Relaxed point defects in CsGaSb4 (Pnma)

Each is one defect in a periodic cell, named by the atoms that it adds and removes. Nearby atoms may have rearranged, and its site needn't be the most stable one. Unless it was free, the lattice is the bulk crystal's, which may come from another functional.

Cs in place of one Ga atom (Cs13Ga11Sb48, charge -2), relaxed in r2SCAN:
72
Lattice="10.9606 0 0 0 12.7762 0 0 0 18.7039" pbc="T T T"
Sb 10.127 1.086 0.321
Sb 10.74 9.625 0.84
Sb 10.723 5.284 0.851
Cs 7.391 7.465 1.245
Cs 7.503 3.295 1.341
Cs 7.566 11.613 1.356
Sb 3.836 3.422 1.903
Sb 3.976 11.317 1.859
Sb 3.389 7.431 2.04
Ga 1.965 5.232 2.429
Ga 1.984 9.641 2.42
Cs 1.558 0.901 2.994
Sb 6.563 1.069 4.364
Sb 6.445 5.398 4.452
Sb 6.502 9.482 4.451
Sb 4.599 3.199 4.608
Sb 10.088 7.467 4.579
Sb 4.657 11.684 4.57
Sb 4.46 7.471 4.687
Sb 9.868 3.287 4.756
Sb 9.847 11.663 4.785
Sb 0.991 5.279 4.936
Sb 0.982 9.644 4.926
Sb 0.049 1.08 6.172
Ga 7.332 1.066 6.922
Ga 7.292 5.455 6.961
Ga 7.299 9.449 6.971
Sb 9.05 7.446 7.269
Sb 8.78 3.297 7.377
Sb 8.786 11.613 7.396
Cs 1.944 7.457 7.984
Cs 2.069 3.313 8.078
Cs 2.061 11.61 8.071
Sb 5.136 1.074 8.477
Sb 5.17 5.429 8.58
Sb 5.17 9.492 8.573
Sb 5.806 3.19 10.306
Sb 5.812 11.725 10.3
Cs 9.108 1.078 10.476
Sb 5.793 7.463 10.477
Cs 9.014 5.377 10.601
Cs 9.027 9.544 10.607
Sb 2.069 1.064 11.393
Sb 2.033 5.322 11.403
Sb 2.032 9.594 11.405
Ga 3.617 3.199 11.862
Ga 3.544 7.457 11.898
Ga 3.626 11.71 11.863
Sb 9.997 3.214 13.555
Sb 9.983 11.723 13.56
Sb 10.036 7.46 13.675
Sb 6.494 1.06 13.896
Sb 6.376 5.343 13.943
Sb 6.388 9.543 13.936
Sb 0.918 1.063 14.006
Sb 0.956 5.29 14.035
Sb 0.943 9.611 14.034
Sb 4.558 3.16 14.354
Sb 4.459 7.461 14.397
Sb 4.574 11.754 14.353
Ga 9.092 3.243 16.066
Ga 9.082 11.68 16.07
Ga 9.095 7.459 16.173
Sb 7.516 5.339 16.554
Sb 7.513 9.578 16.55
Sb 7.645 1.075 16.658
Cs 3.562 5.329 17.416
Cs 3.529 9.568 17.385
Cs 3.613 1.049 17.538
Sb 0.327 3.235 17.611
Sb 0.316 11.689 17.611
Sb 0.32 7.447 17.735

Cs in place of one Ga atom (Cs13Ga11Sb48, charge +3, atomic moments summing to 0.4 μB), relaxed in r2SCAN:
72
Lattice="10.9606 0 0 0 12.7762 0 0 0 18.7039" pbc="T T T"
Sb 10.477 1.025 0.73
Sb 10.56 5.341 0.848
Sb 10.527 9.505 0.823
Cs 7.369 3.188 1.087
Cs 7.284 7.404 1.122
Cs 7.407 11.639 1.136
Sb 3.865 10.693 2.036
Sb 3.855 4.116 2.08
Sb 3.565 7.507 2.107
Ga 1.643 5.394 2.543
Ga 1.569 9.592 2.548
Cs 2.2 0.996 3.125
Sb 6.256 1.01 4.218
Sb 9.743 3.456 4.351
Sb 6.607 5.346 4.424
Sb 6.672 9.45 4.441
Sb 9.862 7.604 4.711
Sb 4.623 11.433 4.715
Sb 9.654 11.832 4.721
Sb 4.575 3.379 4.764
Sb 4.656 7.449 4.773
Sb 0.76 5.409 5.036
Sb 0.758 9.769 5.063
Sb 10.939 1.366 5.869
Ga 7.057 0.924 6.776
Ga 7.377 5.573 6.949
Sb 8.803 2.954 7.048
Ga 7.299 9.45 7.023
Sb 9.086 7.488 7.441
Sb 8.691 11.673 7.388
Cs 2.007 7.431 8.085
Cs 2.004 3.355 8.246
Cs 1.867 11.652 8.198
Sb 4.999 1.037 8.437
Sb 5.262 5.279 8.515
Sb 5.113 9.502 8.492
Sb 5.785 11.696 10.221
Sb 5.811 3.091 10.273
Sb 5.832 7.42 10.328
Cs 9.069 5.223 10.634
Cs 9.079 1.028 10.65
Cs 9.047 9.585 10.707
Sb 2.065 1.042 11.44
Sb 2.078 9.548 11.425
Sb 2.07 5.304 11.458
Ga 3.63 11.685 11.834
Ga 3.624 3.168 11.853
Ga 3.628 7.416 11.854
Sb 10.113 3.147 13.689
Sb 10.075 7.402 13.668
Sb 10.124 11.686 13.685
Sb 6.503 1.019 13.875
Sb 6.507 5.265 13.877
Sb 6.489 9.553 13.885
Sb 1.053 1.019 14.103
Sb 1.015 5.278 14.096
Sb 1.016 9.512 14.064
Sb 4.617 3.154 14.313
Sb 4.632 7.414 14.303
Sb 4.602 11.7 14.302
Ga 9.071 3.165 16.123
Ga 9.087 7.427 16.131
Ga 9.075 11.671 16.115
Sb 7.53 1.026 16.53
Sb 7.529 5.301 16.531
Sb 7.522 9.545 16.537
Cs 3.519 9.519 17.226
Cs 3.528 5.329 17.28
Cs 3.579 1.032 17.443
Sb 0.3 7.422 17.707
Sb 0.269 3.17 17.775
Sb 0.273 11.667 17.757

Cs in place of one Ga atom (Cs13Ga11Sb48, charge +1, atomic moments summing to 0.5 μB), loosely relaxed in r2SCAN:
72
Lattice="10.9606 0 0 0 12.7762 0 0 0 18.7039" pbc="T T T"
Sb 10.355 1.032 0.784
Sb 10.572 5.344 0.83
Sb 10.547 9.517 0.811
Cs 7.425 11.632 1.149
Cs 7.432 3.224 1.151
Cs 7.329 7.406 1.151
Sb 3.862 4.116 2.034
Sb 3.854 10.726 2.032
Sb 3.584 7.488 2.06
Ga 1.646 5.366 2.531
Ga 1.598 9.527 2.533
Cs 2.234 1.035 3.016
Sb 6.305 1.041 4.229
Sb 6.627 9.462 4.44
Sb 9.817 3.308 4.538
Sb 6.583 5.378 4.454
Sb 9.777 11.713 4.621
Sb 4.577 3.373 4.719
Sb 4.618 7.452 4.748
Sb 9.888 7.475 4.73
Sb 4.618 11.489 4.707
Sb 0.843 5.332 5.047
Sb 0.799 9.623 5.049
Sb 0.113 1.13 5.873
Ga 7.171 1.042 6.786
Ga 7.338 5.423 6.995
Ga 7.335 9.459 7.002
Sb 8.789 3.154 7.21
Sb 8.751 11.699 7.289
Sb 9.01 7.435 7.439
Cs 1.96 7.446 8.099
Cs 1.953 3.309 8.2
Cs 1.932 11.606 8.162
Sb 5.04 1.059 8.382
Sb 5.157 5.342 8.491
Sb 5.138 9.525 8.472
Sb 5.767 3.138 10.233
Sb 5.768 11.728 10.21
Sb 5.791 7.442 10.332
Cs 9.06 1.057 10.594
Cs 9.017 5.253 10.654
Cs 9.023 9.607 10.657
Sb 2.04 1.046 11.432
Sb 2.05 5.302 11.44
Sb 2.053 9.577 11.436
Ga 3.612 3.164 11.844
Ga 3.589 7.439 11.846
Ga 3.626 11.711 11.836
Sb 10.066 3.158 13.69
Sb 10.059 7.423 13.668
Sb 10.055 11.705 13.682
Sb 6.548 1.036 13.921
Sb 6.464 5.284 13.887
Sb 6.475 9.544 13.884
Sb 1.005 1.025 14.086
Sb 0.988 5.28 14.073
Sb 0.974 9.552 14.064
Sb 4.609 3.137 14.31
Sb 4.581 7.431 14.298
Sb 4.626 11.722 14.299
Ga 9.079 7.431 16.141
Ga 9.126 3.193 16.181
Ga 9.101 11.67 16.165
Sb 7.521 5.302 16.528
Sb 7.513 9.556 16.528
Sb 7.568 1.049 16.603
Cs 3.492 9.55 17.232
Cs 3.506 5.335 17.261
Cs 3.557 1.038 17.499
Sb 0.309 7.427 17.7
Sb 0.301 3.147 17.806
Sb 0.28 11.705 17.781

Cs in place of one Ga atom (Cs13Ga11Sb48, charge -1, atomic moments summing to 0.5 μB), relaxed in r2SCAN:
72
Lattice="10.9606 0 0 0 12.7762 0 0 0 18.7039" pbc="T T T"
Sb 10.268 1.071 0.467
Sb 10.71 5.307 0.847
Sb 10.7 9.605 0.826
Cs 7.378 7.448 1.222
Cs 7.534 3.279 1.285
Cs 7.543 11.621 1.281
Sb 3.886 3.595 1.913
Sb 3.927 11.237 1.886
Sb 3.407 7.455 2.053
Ga 1.913 5.263 2.449
Ga 1.895 9.622 2.429
Cs 1.755 1.008 3.133
Sb 6.514 1.046 4.333
Sb 6.45 5.392 4.434
Sb 6.509 9.461 4.444
Sb 4.603 3.217 4.634
Sb 10.051 7.461 4.605
Sb 4.642 11.639 4.603
Sb 9.849 3.288 4.702
Sb 4.463 7.462 4.709
Sb 9.837 11.669 4.736
Sb 0.946 9.633 4.939
Sb 0.964 5.278 4.953
Sb 0.011 1.093 6.131
Ga 7.279 1.056 6.898
Ga 7.29 5.444 6.952
Ga 7.297 9.454 6.964
Sb 8.765 3.26 7.336
Sb 9.023 7.448 7.295
Sb 8.776 11.631 7.362
Cs 1.942 7.46 8.017
Cs 2.015 3.327 8.12
Cs 2.009 11.59 8.095
Sb 5.092 1.065 8.441
Sb 5.146 5.399 8.527
Sb 5.143 9.515 8.513
Sb 5.793 3.18 10.263
Sb 5.799 11.722 10.259
Sb 5.789 7.461 10.396
Cs 9.088 1.076 10.503
Cs 9.008 5.353 10.614
Cs 9.019 9.557 10.612
Sb 2.063 1.063 11.405
Sb 2.042 5.319 11.415
Sb 2.045 9.593 11.418
Ga 3.623 3.191 11.853
Ga 3.566 7.454 11.867
Ga 3.632 11.717 11.852
Sb 10.021 3.205 13.601
Sb 10.003 11.719 13.599
Sb 10.049 7.447 13.681
Sb 6.517 1.058 13.94
Sb 6.423 5.33 13.932
Sb 6.424 9.559 13.927
Sb 0.941 1.057 14.031
Sb 0.975 5.292 14.05
Sb 0.953 9.596 14.043
Sb 4.581 3.164 14.341
Sb 4.513 7.455 14.346
Sb 4.589 11.75 14.339
Ga 9.114 3.235 16.109
Ga 9.098 11.689 16.104
Ga 9.101 7.456 16.173
Sb 7.526 9.581 16.547
Sb 7.528 5.333 16.554
Sb 7.628 1.076 16.656
Cs 3.524 9.566 17.347
Cs 3.547 5.35 17.363
Cs 3.605 1.062 17.546
Sb 0.334 11.693 17.641
Sb 0.343 3.222 17.655
Sb 0.335 7.449 17.725

Cs in place of one Sb atom (Cs13Ga12Sb47, charge +2), loosely relaxed in r2SCAN:
72
Lattice="10.9606 0 0 0 12.7762 0 0 0 18.7039" pbc="T T T"
Sb 10.792 1.086 0.895
Sb 10.778 5.301 0.892
Sb 10.702 9.566 0.896
Cs 7.512 11.708 1.037
Cs 7.418 7.538 1.144
Cs 7.461 3.147 1.259
Sb 3.523 3.211 1.928
Sb 3.487 7.46 2.07
Sb 3.437 11.697 2.097
Ga 2.016 1.155 2.525
Ga 2.015 5.258 2.53
Ga 1.896 9.56 2.5
Sb 6.652 5.581 4.212
Sb 6.565 0.342 4.344
Sb 6.447 10.051 4.394
Sb 9.956 3.184 4.539
Sb 9.905 7.483 4.529
Sb 4.717 7.486 4.622
Sb 10.111 11.722 4.681
Sb 4.143 11.722 4.831
Sb 0.83 5.343 4.947
Sb 0.983 1.137 5.018
Sb 0.963 9.504 4.99
Cs 4.211 3.126 5.574
Ga 7.324 0.911 6.849
Ga 7.307 5.352 6.772
Ga 7.383 9.651 6.879
Sb 8.782 3.15 7.14
Sb 8.902 7.475 7.199
Sb 9.04 11.694 7.348
Cs 1.949 7.467 8.123
Cs 1.91 11.675 8.161
Cs 1.583 3.208 8.369
Sb 5.162 5.34 8.429
Sb 5.207 9.59 8.444
Sb 5.176 0.993 8.488
Sb 5.767 3.194 10.242
Sb 5.767 7.449 10.268
Sb 5.774 11.672 10.333
Cs 8.988 1.062 10.638
Cs 8.991 5.327 10.59
Cs 9.037 9.557 10.638
Sb 2.04 1.055 11.492
Sb 2.038 5.341 11.491
Sb 2.02 9.58 11.47
Ga 3.603 3.202 11.842
Ga 3.603 7.472 11.86
Ga 3.588 11.695 11.88
Sb 10.065 3.201 13.68
Sb 10.066 7.439 13.687
Sb 10.073 11.716 13.684
Sb 6.447 1.051 13.886
Sb 6.459 5.324 13.902
Sb 6.465 9.578 13.892
Sb 0.989 1.059 14.134
Sb 0.994 5.308 14.134
Sb 0.988 9.564 14.12
Sb 4.57 3.204 14.316
Sb 4.575 7.468 14.337
Sb 4.573 11.709 14.354
Ga 9.025 3.208 16.128
Ga 9.068 7.44 16.142
Ga 9.075 11.741 16.136
Sb 7.495 1.075 16.528
Sb 7.536 9.586 16.528
Sb 7.49 5.333 16.558
Cs 3.536 1.093 17.399
Cs 3.537 5.298 17.386
Cs 3.537 9.571 17.417
Sb 0.229 3.189 17.713
Sb 0.272 7.439 17.762
Sb 0.271 11.71 17.773

Cs in place of one Sb atom (Cs13Ga12Sb47, charge -2), relaxed in r2SCAN:
72
Lattice="10.9606 0 0 0 12.7762 0 0 0 18.7039" pbc="T T T"
Sb 10.587 1.043 0.948
Sb 10.587 5.339 0.938
Sb 10.712 9.573 0.992
Cs 7.413 7.518 1.275
Cs 7.429 11.639 1.254
Cs 7.277 3.168 1.38
Sb 3.387 3.194 1.824
Sb 3.474 7.41 2.138
Sb 3.469 11.749 2.143
Ga 1.888 1.137 2.456
Ga 1.884 5.248 2.456
Ga 1.959 9.576 2.589
Sb 6.785 0.845 4.294
Sb 6.853 5.495 4.281
Sb 6.389 9.616 4.401
Sb 9.93 7.478 4.627
Sb 9.908 3.188 4.662
Sb 4.706 7.336 4.736
Sb 10.015 11.687 4.685
Sb 4.629 11.831 4.767
Sb 0.925 1.093 4.985
Sb 0.854 5.314 4.958
Sb 1.023 9.556 5.073
Cs 4.191 3.224 5.352
Ga 7.427 1.007 6.834
Ga 7.435 5.377 6.835
Ga 7.423 9.598 6.883
Sb 8.924 3.189 7.335
Sb 9.022 7.494 7.34
Sb 9.026 11.689 7.376
Cs 1.998 7.447 8.02
Cs 1.986 11.708 8.019
Cs 1.727 3.201 8.268
Sb 5.204 1.049 8.421
Sb 5.204 5.349 8.415
Sb 5.212 9.595 8.43
Sb 5.789 3.199 10.237
Sb 5.77 7.463 10.277
Sb 5.775 11.712 10.285
Cs 8.993 1.062 10.638
Cs 8.995 5.345 10.623
Cs 9.032 9.584 10.634
Sb 2.017 9.586 11.434
Sb 2.037 1.059 11.464
Sb 2.04 5.331 11.467
Ga 3.626 3.194 11.833
Ga 3.602 7.469 11.849
Ga 3.602 11.701 11.854
Sb 10.031 3.206 13.738
Sb 10.044 7.457 13.723
Sb 10.043 11.718 13.725
Sb 6.455 9.571 13.911
Sb 6.465 1.041 13.954
Sb 6.461 5.322 13.958
Sb 0.98 1.063 14.112
Sb 0.986 5.314 14.117
Sb 0.989 9.574 14.098
Sb 4.565 3.195 14.332
Sb 4.553 7.468 14.346
Sb 4.556 11.701 14.35
Ga 9.08 7.457 16.219
Ga 9.082 11.71 16.223
Ga 9.102 3.195 16.257
Sb 7.509 1.068 16.61
Sb 7.51 5.321 16.613
Sb 7.497 9.582 16.561
Cs 3.496 1.047 17.42
Cs 3.507 5.347 17.429
Cs 3.515 9.58 17.528
Sb 0.271 7.453 17.815
Sb 0.272 11.702 17.824
Sb 0.288 3.187 17.853

Cs in place of one Sb atom (Cs13Ga12Sb47, charge +1, atomic moments summing to 0.4 μB), relaxed in r2SCAN:
72
Lattice="10.9606 0 0 0 12.7762 0 0 0 18.7039" pbc="T T T"
Sb 10.692 1.094 0.896
Sb 10.714 5.315 0.893
Sb 10.662 9.577 0.884
Cs 7.496 11.709 1.038
Cs 7.424 7.546 1.173
Cs 7.464 3.146 1.272
Sb 3.46 3.209 1.923
Sb 3.469 7.475 2.08
Sb 3.439 11.7 2.08
Ga 1.934 1.115 2.463
Ga 1.948 5.286 2.495
Ga 1.862 9.578 2.464
Sb 6.639 5.552 4.208
Sb 6.6 0.326 4.359
Sb 6.465 10.061 4.4
Sb 9.956 3.18 4.547
Sb 4.714 7.461 4.621
Sb 9.928 7.492 4.55
Sb 10.117 11.724 4.719
Sb 4.149 11.724 4.811
Sb 1.003 1.139 5.004
Sb 0.847 5.331 4.958
Sb 0.991 9.514 4.985
Cs 4.216 3.095 5.545
Ga 7.318 5.364 6.766
Ga 7.347 0.893 6.865
Ga 7.401 9.656 6.89
Sb 8.791 3.151 7.154
Sb 8.927 7.475 7.222
Sb 9.07 11.686 7.395
Cs 1.947 7.473 8.102
Cs 1.933 11.674 8.139
Cs 1.584 3.205 8.353
Sb 5.157 5.343 8.409
Sb 5.201 9.598 8.424
Sb 5.177 0.994 8.483
Sb 5.773 3.199 10.233
Sb 5.77 7.452 10.249
Sb 5.782 11.67 10.325
Cs 8.988 5.331 10.604
Cs 8.983 1.069 10.662
Cs 9.038 9.556 10.661
Sb 2.037 1.049 11.471
Sb 2.035 5.34 11.471
Sb 2.017 9.577 11.453
Ga 3.6 3.195 11.826
Ga 3.603 7.467 11.844
Ga 3.589 11.69 11.867
Sb 10.057 3.205 13.701
Sb 10.053 7.438 13.709
Sb 10.063 11.717 13.71
Sb 6.451 1.053 13.899
Sb 6.463 5.319 13.914
Sb 6.462 9.577 13.895
Sb 0.99 1.059 14.119
Sb 0.995 5.311 14.12
Sb 0.985 9.559 14.108
Sb 4.563 3.204 14.306
Sb 4.57 7.464 14.325
Sb 4.566 11.71 14.345
Ga 9.069 3.204 16.18
Ga 9.086 7.438 16.188
Ga 9.1 11.729 16.187
Sb 7.506 1.075 16.542
Sb 7.529 9.583 16.533
Sb 7.498 5.324 16.569
Cs 3.531 1.077 17.375
Cs 3.535 5.334 17.374
Cs 3.535 9.579 17.41
Sb 0.297 3.198 17.725
Sb 0.314 7.448 17.756
Sb 0.326 11.723 17.774

Cs in place of one Sb atom (Cs13Ga12Sb47, charge -1, atomic moments summing to 0.4 μB), relaxed in r2SCAN:
72
Lattice="10.9606 0 0 0 12.7762 0 0 0 18.7039" pbc="T T T"
Sb 10.611 1.054 0.953
Sb 10.625 5.334 0.956
Sb 10.702 9.575 0.978
Cs 7.421 7.521 1.237
Cs 7.444 11.649 1.18
Cs 7.342 3.162 1.331
Sb 3.453 3.196 1.85
Sb 3.48 7.414 2.132
Sb 3.454 11.746 2.123
Ga 1.91 1.156 2.449
Ga 1.921 5.237 2.466
Ga 1.951 9.572 2.546
Sb 6.725 0.746 4.311
Sb 6.801 5.519 4.288
Sb 6.406 9.672 4.379
Sb 9.937 3.186 4.646
Sb 9.973 7.495 4.631
Sb 4.696 7.37 4.726
Sb 10.075 11.69 4.695
Sb 4.522 11.797 4.768
Sb 0.961 1.107 4.99
Sb 0.87 5.311 4.965
Sb 1.035 9.545 5.043
Cs 4.159 3.21 5.441
Ga 7.395 1.001 6.85
Ga 7.415 5.378 6.846
Ga 7.4 9.617 6.872
Sb 8.9 3.181 7.303
Sb 8.996 7.509 7.317
Sb 9.021 11.689 7.361
Cs 1.982 7.445 8.053
Cs 1.969 11.702 8.055
Cs 1.693 3.199 8.32
Sb 5.185 1.038 8.436
Sb 5.196 5.351 8.422
Sb 5.2 9.591 8.423
Sb 5.779 3.196 10.239
Sb 5.772 7.466 10.274
Sb 5.773 11.7 10.285
Cs 8.997 5.346 10.637
Cs 8.994 1.058 10.656
Cs 9.038 9.585 10.654
Sb 2.019 9.585 11.444
Sb 2.033 1.052 11.472
Sb 2.036 5.335 11.481
Ga 3.613 3.193 11.841
Ga 3.603 7.47 11.854
Ga 3.601 11.699 11.859
Sb 10.035 3.204 13.738
Sb 10.048 7.454 13.73
Sb 10.048 11.718 13.733
Sb 6.466 1.049 13.945
Sb 6.465 9.57 13.911
Sb 6.465 5.321 13.95
Sb 0.983 1.062 14.122
Sb 0.986 5.311 14.13
Sb 0.991 9.572 14.108
Sb 4.567 3.198 14.33
Sb 4.563 7.468 14.342
Sb 4.569 11.704 14.346
Ga 9.087 3.198 16.247
Ga 9.084 7.452 16.223
Ga 9.088 11.711 16.226
Sb 7.51 1.066 16.598
Sb 7.505 5.325 16.607
Sb 7.504 9.58 16.56
Cs 3.495 1.068 17.419
Cs 3.506 5.331 17.426
Cs 3.518 9.58 17.492
Sb 0.275 3.191 17.839
Sb 0.278 7.449 17.818
Sb 0.282 11.708 17.826

Ga in place of one Cs atom (Cs11Ga13Sb48, charge -2), loosely relaxed in r2SCAN:
72
Lattice="10.9606 0 0 0 12.7762 0 0 0 18.7039" pbc="T T T"
Sb 10.554 9.628 0.903
Sb 10.44 1.138 1.016
Sb 10.46 5.192 1.074
Cs 7.336 7.324 1.214
Cs 7.302 11.842 1.243
Sb 3.4 3.188 2.055
Sb 3.343 7.452 2.063
Sb 3.357 11.755 2.061
Ga 1.758 1.118 2.484
Ga 1.805 5.28 2.491
Ga 1.803 9.595 2.467
Ga 8.344 3.192 2.642
Sb 6.52 5.172 4.198
Sb 6.591 1.233 4.269
Sb 6.351 9.526 4.257
Sb 10.01 7.463 4.593
Sb 4.621 11.782 4.641
Sb 9.929 11.773 4.566
Sb 4.506 3.206 4.679
Sb 4.342 7.52 4.73
Sb 10.137 3.235 4.833
Sb 0.994 0.999 5.037
Sb 1.051 5.409 5.044
Sb 0.947 9.601 4.984
Ga 7.363 5.271 6.747
Ga 7.328 9.571 6.743
Ga 7.404 1.101 6.823
Sb 8.884 7.438 7.214
Sb 8.901 11.693 7.221
Sb 8.942 3.207 7.423
Cs 1.952 3.196 8.076
Cs 1.903 7.488 8.073
Cs 1.948 11.687 8.053
Sb 5.165 1.067 8.326
Sb 5.158 5.333 8.313
Sb 5.155 9.576 8.341
Sb 5.75 3.2 10.164
Sb 5.769 7.445 10.184
Sb 5.767 11.708 10.171
Cs 8.983 1.043 10.633
Cs 8.997 9.572 10.579
Cs 8.992 5.342 10.651
Sb 2.022 1.051 11.406
Sb 2.025 5.32 11.419
Sb 2.029 9.578 11.412
Ga 3.604 3.184 11.785
Ga 3.616 7.452 11.793
Ga 3.617 11.705 11.79
Sb 10.042 3.184 13.722
Sb 10.046 7.454 13.738
Sb 10.046 11.686 13.684
Sb 6.492 1.04 13.905
Sb 6.48 5.311 13.893
Sb 6.488 9.563 13.926
Sb 0.983 1.031 14.063
Sb 0.989 5.299 14.08
Sb 1.004 9.563 14.087
Sb 4.581 3.187 14.269
Sb 4.573 7.451 14.289
Sb 4.576 11.708 14.288
Ga 9.077 3.191 16.232
Ga 9.081 7.437 16.24
Ga 9.125 11.711 16.203
Sb 7.513 1.056 16.57
Sb 7.483 5.303 16.561
Sb 7.52 9.591 16.592
Cs 3.551 1.096 17.426
Cs 3.525 5.296 17.434
Cs 3.44 9.558 17.416
Sb 0.304 11.713 17.791
Sb 0.221 3.19 17.885
Sb 0.207 7.398 17.916

Ga in place of one Cs atom (Cs11Ga13Sb48, charge -1, atomic moments summing to 0.4 μB), relaxed in r2SCAN:
72
Lattice="10.9606 0 0 0 12.7762 0 0 0 18.7039" pbc="T T T"
Sb 10.556 9.602 0.948
Sb 10.492 1.131 1.009
Sb 10.49 5.209 1.05
Cs 7.326 7.312 1.197
Cs 7.307 11.845 1.206
Sb 3.418 3.189 2.057
Sb 3.346 7.448 2.054
Sb 3.366 11.741 2.054
Ga 1.794 1.11 2.488
Ga 1.815 5.278 2.493
Ga 1.812 9.593 2.484
Ga 8.273 3.204 2.567
Sb 6.457 5.229 4.241
Sb 6.537 1.18 4.259
Sb 6.389 9.55 4.251
Sb 10.012 7.456 4.601
Sb 9.956 11.748 4.582
Sb 4.587 11.754 4.643
Sb 4.51 3.188 4.683
Sb 4.444 7.474 4.688
Sb 10.107 3.222 4.795
Sb 0.982 1.009 5.026
Sb 1.022 5.38 5.037
Sb 0.928 9.601 4.994
Ga 7.371 1.087 6.808
Ga 7.35 5.301 6.772
Ga 7.327 9.579 6.755
Sb 8.886 7.449 7.221
Sb 8.896 11.704 7.224
Sb 8.91 3.205 7.374
Cs 1.937 3.188 8.09
Cs 1.907 7.485 8.089
Cs 1.938 11.693 8.077
Sb 5.161 1.062 8.337
Sb 5.156 5.33 8.334
Sb 5.155 9.578 8.345
Sb 5.754 3.194 10.171
Sb 5.766 7.449 10.183
Sb 5.768 11.706 10.176
Cs 9.003 1.049 10.636
Cs 9.006 5.34 10.649
Cs 9.01 9.575 10.605
Sb 2.029 1.054 11.417
Sb 2.028 5.325 11.42
Sb 2.032 9.58 11.419
Ga 3.606 3.19 11.791
Ga 3.616 7.453 11.799
Ga 3.618 11.706 11.797
Sb 10.055 3.187 13.724
Sb 10.06 7.455 13.743
Sb 10.057 11.696 13.713
Sb 6.487 1.048 13.893
Sb 6.484 5.316 13.892
Sb 6.484 9.568 13.922
Sb 1 1.039 14.078
Sb 1.003 5.3 14.085
Sb 1.012 9.565 14.088
Sb 4.584 3.196 14.273
Sb 4.577 7.453 14.29
Sb 4.58 11.715 14.289
Ga 9.079 3.193 16.224
Ga 9.079 7.435 16.235
Ga 9.092 11.722 16.211
Sb 7.497 1.073 16.559
Sb 7.486 5.301 16.559
Sb 7.512 9.584 16.584
Cs 3.553 1.096 17.409
Cs 3.54 5.3 17.415
Cs 3.438 9.574 17.393
Sb 0.255 11.726 17.842
Sb 0.237 3.19 17.865
Sb 0.215 7.401 17.913

Ga in place of one Sb atom (Cs12Ga13Sb47, charge +2), loosely relaxed in r2SCAN:
72
Lattice="10.9606 0 0 0 12.7762 0 0 0 18.7039" pbc="T T T"
Sb 10.645 1.088 0.868
Sb 10.632 5.354 0.877
Sb 10.646 9.609 0.874
Cs 7.413 7.453 1.237
Cs 7.412 11.723 1.246
Cs 7.459 3.205 1.251
Sb 3.497 7.473 2.095
Sb 3.478 11.72 2.095
Ga 1.821 5.444 2.416
Ga 1.793 0.953 2.459
Ga 1.832 9.582 2.451
Ga 2.862 3.214 3.112
Sb 6.269 1.081 4.339
Sb 6.244 5.253 4.346
Sb 6.359 9.555 4.328
Sb 10.066 7.407 4.509
Sb 10 11.694 4.548
Sb 10.012 3.178 4.614
Sb 4.441 7.459 4.785
Sb 4.451 11.684 4.774
Sb 0.96 1.038 5.018
Sb 1.018 5.247 5.021
Sb 0.952 9.568 4.97
Sb 4.49 3.168 5.237
Ga 7.367 1.013 6.784
Ga 7.357 5.303 6.773
Ga 7.43 9.524 6.769
Sb 8.888 3.168 7.224
Sb 8.981 7.395 7.154
Sb 8.964 11.689 7.192
Cs 1.975 7.474 8.128
Cs 1.973 11.672 8.147
Cs 1.874 3.167 8.238
Sb 5.205 1.03 8.393
Sb 5.208 5.334 8.399
Sb 5.284 9.558 8.414
Sb 5.744 3.178 10.213
Sb 5.777 7.441 10.266
Sb 5.775 11.694 10.253
Cs 9.011 1.055 10.613
Cs 9.017 5.311 10.601
Cs 9.04 9.568 10.59
Sb 2.043 1.063 11.479
Sb 2.042 5.344 11.472
Sb 2.037 9.592 11.482
Ga 3.599 3.206 11.849
Ga 3.607 7.474 11.862
Ga 3.608 11.711 11.865
Sb 10.051 3.206 13.706
Sb 10.032 7.459 13.699
Sb 10.033 11.72 13.699
Sb 6.497 1.077 13.933
Sb 6.497 5.33 13.929
Sb 6.513 9.595 13.942
Sb 0.974 1.052 14.122
Sb 0.979 5.325 14.118
Sb 0.965 9.574 14.125
Sb 4.595 3.218 14.316
Sb 4.611 7.483 14.325
Sb 4.609 11.731 14.33
Ga 9.089 3.212 16.196
Ga 9.082 7.467 16.19
Ga 9.082 11.73 16.19
Sb 7.517 1.084 16.597
Sb 7.515 5.337 16.593
Sb 7.52 9.598 16.609
Cs 3.546 1.102 17.374
Cs 3.549 5.364 17.359
Cs 3.559 9.613 17.388
Sb 0.325 3.224 17.758
Sb 0.31 7.475 17.756
Sb 0.313 11.738 17.754
